Relaxed structures from a DFT study of CH3 adsorbed on Si-terminated tetragonal WSi2(112)

They can include metastable forms and reference structures, such as a clean host or a free molecule. Learned potentials proposed many of the starting structures, and made any amorphous part.

A slab (CH3Si60W24), relaxed in rev-vdW-DF2 with the first 48 atoms held:
88
Lattice="12.8777 0 0 -3.2607 9.6582 0 0 0 25" pbc="T T F"
Si 3.079 3.092 6
Si 9.518 3.092 6
Si -0.154 6.311 6
Si 6.285 6.311 6
Si 3.051 9.531 6
Si 9.49 9.531 6
Si 5.51 2.3 6.67
Si 11.949 2.3 6.67
Si 2.276 5.519 6.67
Si 8.715 5.519 6.67
Si -0.957 8.739 6.67
Si 5.482 8.739 6.67
W 1.479 1.485 7.322
W 7.918 1.485 7.322
W 4.685 4.705 7.322
W 11.124 4.705 7.322
W 1.451 7.924 7.322
W 7.89 7.924 7.322
Si 3.887 0.671 7.973
Si 10.326 0.671 7.973
Si 0.654 3.89 7.973
Si 7.093 3.89 7.973
Si 3.86 7.109 7.973
Si 10.299 7.109 7.973
Si 3.085 3.098 8.643
Si 9.524 3.098 8.643
Si -0.148 6.317 8.643
Si 6.29 6.317 8.643
Si 3.057 9.537 8.643
Si 9.496 9.537 8.643
W 5.493 2.283 9.294
W 11.932 2.283 9.294
W 2.26 5.503 9.294
W 8.699 5.503 9.294
W -0.973 8.722 9.294
W 5.465 8.722 9.294
Si 1.462 1.468 9.946
Si 7.901 1.468 9.946
Si 4.668 4.688 9.946
Si 11.107 4.688 9.946
Si 1.435 7.907 9.946
Si 7.874 7.907 9.946
Si 3.893 0.676 10.616
Si 10.332 0.676 10.616
Si 0.66 3.896 10.616
Si 7.099 3.896 10.616
Si 3.866 7.115 10.616
Si 10.304 7.115 10.616
W 3.085 3.086 11.261
W 9.517 3.09 11.273
W -0.16 6.315 11.266
W 6.285 6.309 11.27
W 3.048 9.529 11.271
W 9.49 9.53 11.273
Si 5.501 2.3 11.879
Si 11.947 2.299 11.878
Si 2.278 5.518 11.874
Si 8.711 5.518 11.877
Si -0.965 8.74 11.876
Si 5.473 8.737 11.877
Si 1.455 1.466 12.791
Si 7.902 1.453 12.761
Si 4.668 4.674 12.768
Si 11.116 4.668 12.775
Si 1.433 7.893 12.755
Si 7.878 7.892 12.76
W 3.912 0.7 13.178
W 10.351 0.7 13.173
W 0.682 3.915 13.159
W 7.126 3.921 13.178
W 3.888 7.141 13.183
W 10.328 7.143 13.184
Si 9.536 3.036 13.886
Si 3.081 3.055 13.879
Si -0.15 6.261 13.882
Si 6.291 6.266 13.884
Si 3.055 9.487 13.886
Si 9.479 9.51 13.877
Si 5.708 2.212 14.38
Si 8.923 5.422 14.375
Si 2.403 5.462 14.365
Si -0.783 8.667 14.374
Si 5.696 8.654 14.369
Si -0.741 2.226 14.513
C 12.091 2.276 16.408
H 11.749 3.269 16.737
H 11.42 1.506 16.814
H 0.231 2.118 16.797

A slab (CH3Si60W24), relaxed in rev-vdW-DF2 with the first 48 atoms held:
88
Lattice="12.8777 0 0 -3.2607 9.6582 0 0 0 25" pbc="T T F"
Si 3.079 3.092 6
Si 9.518 3.092 6
Si -0.154 6.311 6
Si 6.285 6.311 6
Si 3.051 9.531 6
Si 9.49 9.531 6
Si 5.51 2.3 6.67
Si 11.949 2.3 6.67
Si 2.276 5.519 6.67
Si 8.715 5.519 6.67
Si -0.957 8.739 6.67
Si 5.482 8.739 6.67
W 1.479 1.485 7.322
W 7.918 1.485 7.322
W 4.685 4.705 7.322
W 11.124 4.705 7.322
W 1.451 7.924 7.322
W 7.89 7.924 7.322
Si 3.887 0.671 7.973
Si 10.326 0.671 7.973
Si 0.654 3.89 7.973
Si 7.093 3.89 7.973
Si 3.86 7.109 7.973
Si 10.299 7.109 7.973
Si 3.085 3.098 8.643
Si 9.524 3.098 8.643
Si -0.148 6.317 8.643
Si 6.29 6.317 8.643
Si 3.057 9.537 8.643
Si 9.496 9.537 8.643
W 5.493 2.283 9.294
W 11.932 2.283 9.294
W 2.26 5.503 9.294
W 8.699 5.503 9.294
W -0.973 8.722 9.294
W 5.465 8.722 9.294
Si 1.462 1.468 9.946
Si 7.901 1.468 9.946
Si 4.668 4.688 9.946
Si 11.107 4.688 9.946
Si 1.435 7.907 9.946
Si 7.874 7.907 9.946
Si 3.893 0.676 10.616
Si 10.332 0.676 10.616
Si 0.66 3.896 10.616
Si 7.099 3.896 10.616
Si 3.866 7.115 10.616
Si 10.304 7.115 10.616
W 3.078 3.091 11.273
W 9.514 3.09 11.271
W -0.155 6.309 11.273
W 6.291 6.306 11.262
W 3.046 9.535 11.266
W 9.491 9.529 11.27
Si 5.502 2.301 11.876
Si 11.94 2.299 11.877
Si 2.275 5.518 11.878
Si 8.707 5.519 11.879
Si -0.961 8.737 11.877
Si 5.484 8.738 11.874
Si 1.467 1.453 12.76
Si 7.899 1.455 12.756
Si 4.661 4.686 12.791
Si 11.107 4.673 12.761
Si 1.444 7.887 12.775
Si 7.874 7.894 12.768
W 3.917 0.703 13.184
W 10.354 0.702 13.183
W 0.679 3.92 13.173
W 7.117 3.92 13.178
W 3.888 7.134 13.159
W 10.331 7.14 13.178
Si 9.521 3.049 13.886
Si 3.068 3.071 13.877
Si -0.136 6.256 13.886
Si 6.286 6.276 13.879
Si 3.056 9.48 13.882
Si 9.497 9.486 13.884
Si -0.717 2.217 14.369
Si 5.682 2.229 14.375
Si 8.91 5.434 14.38
Si -0.752 8.643 14.376
Si 5.606 8.684 14.365
Si 2.466 5.446 14.512
C 2.422 5.498 16.406
H 2.056 6.484 16.734
H 1.77 4.714 16.814
H 3.444 5.365 16.794
